Relaxed surfaces of SrCu4Si (Cmmm)

Miller indices refer to the conventional cell with roughly a = 5.4 Å, b = 8.8 Å, c = 4.1 Å. A slab's termination, or an adsorbate's site, needn't be the most stable one. Unless it was free, the lattice is the bulk crystal's, which may come from another functional.

A (110) slab (8 Cu, 2 Si and 2 Sr atoms), relaxed in RPBE with the first 6 atoms held:
12
Lattice="4.1074 0 0 0 5.2358 0 0 0 23.1508" pbc="T T F"
Sr 0 2.834 6.319
Cu 2.054 0.24 6.657
Cu 0 0.235 8.125
Si 2.054 1.455 8.795
Cu 2.054 4.073 8.795
Cu 0 2.607 9.51
Cu 2.054 2.631 11.137
Sr 0 5.217 11.179
Cu 0 2.38 13.395
Si 2.054 3.645 13.361
Cu 2.054 0.992 13.573
Cu 0 4.849 14.056

A (110) slab (8 Cu, 2 Si and 2 Sr atoms), relaxed in RPBE with the first 6 atoms held:
12
Lattice="4.1074 0 0 0 5.2358 0 0 0 23.1508" pbc="T T F"
Cu 0 4.886 6.628
Cu 2.054 1.031 7.123
Cu 0 2.424 7.343
Si 2.054 3.689 7.307
Sr 0 0 9.51
Cu 2.054 2.618 9.51
Cu 0 2.654 11.325
Si 2.054 1.496 11.775
Cu 2.054 4.022 11.898
Cu 0 0.229 12.513
Cu 2.054 0.285 13.959
Sr 0 2.85 14.394

A (110) slab with S added as an adsorbate (16 Cu, 1 S, 4 Si and 4 Sr atoms), relaxed in RPBE with the first 12 atoms held:
25
Lattice="4.1074 5.2358 0 -4.1074 5.2358 0 0 0 23.1508" pbc="T T F"
Cu 0 4.886 6.628
Cu 0 10.121 6.628
Cu -2.054 6.267 7.123
Cu 2.054 6.267 7.123
Cu 0 2.424 7.343
Si -2.054 3.689 7.307
Si 2.054 3.689 7.307
Cu 0 7.659 7.343
Sr 0 0 9.51
Cu -2.054 2.618 9.51
Cu 2.054 2.618 9.51
Sr 0 5.236 9.51
Cu 0.006 2.657 11.379
Cu -0.006 7.892 11.379
Si -2.054 6.684 11.822
Si 2.054 6.748 11.77
Cu -2.054 4.034 11.853
Cu 2.054 3.992 11.905
Cu -0.021 0.222 12.469
Cu 0.021 5.458 12.469
Cu 2.054 5.44 13.909
Cu -2.053 5.534 13.926
Sr -0.056 2.881 14.577
Sr 0.056 8.117 14.577
S -2.053 4.545 15.88

A (110) slab with S added as an adsorbate (16 Cu, 1 S, 4 Si and 4 Sr atoms), relaxed in RPBE with the first 12 atoms held:
25
Lattice="4.1074 5.2358 0 -4.1074 5.2358 0 0 0 23.1508" pbc="T T F"
Cu 0 4.886 6.628
Cu 0 10.121 6.628
Cu -2.054 6.267 7.123
Cu 2.054 6.267 7.123
Cu 0 2.424 7.343
Si -2.054 3.689 7.307
Si 2.054 3.689 7.307
Cu 0 7.659 7.343
Sr 0 0 9.51
Cu -2.054 2.618 9.51
Cu 2.054 2.618 9.51
Sr 0 5.236 9.51
Cu 0 7.856 11.322
Cu 0 2.674 11.357
Si -2.07 6.711 11.807
Si 2.07 6.711 11.807
Cu -2.091 4.025 11.897
Cu 2.091 4.025 11.897
Cu 0 5.418 12.378
Cu 0 0.26 12.637
Cu -1.915 5.549 14.008
Cu 1.915 5.549 14.008
Sr 0 2.778 14.39
Sr 0 8.227 14.389
S 0 5.493 15.378

A (110) slab with S added as an adsorbate (16 Cu, 1 S, 4 Si and 4 Sr atoms), relaxed in RPBE with the first 12 atoms held:
25
Lattice="4.1074 5.2358 0 -4.1074 5.2358 0 0 0 23.1508" pbc="T T F"
Cu 0 4.886 6.628
Cu 0 10.121 6.628
Cu -2.054 6.267 7.123
Cu 2.054 6.267 7.123
Cu 0 2.424 7.343
Si -2.054 3.689 7.307
Si 2.054 3.689 7.307
Cu 0 7.659 7.343
Sr 0 0 9.51
Cu -2.054 2.618 9.51
Cu 2.054 2.618 9.51
Sr 0 5.236 9.51
Cu 0.006 2.679 11.423
Cu -0.006 7.915 11.424
Si -2.053 6.702 11.721
Si 2.054 6.762 11.739
Cu 2.054 4.021 11.949
Cu -2.053 4.033 11.972
Cu -0.007 0.236 12.486
Cu 0.008 5.472 12.485
Cu -2.053 5.643 13.92
Cu 2.054 5.596 13.902
Sr 0.068 2.905 14.633
Sr -0.067 8.141 14.633
S -2.053 6.426 15.961
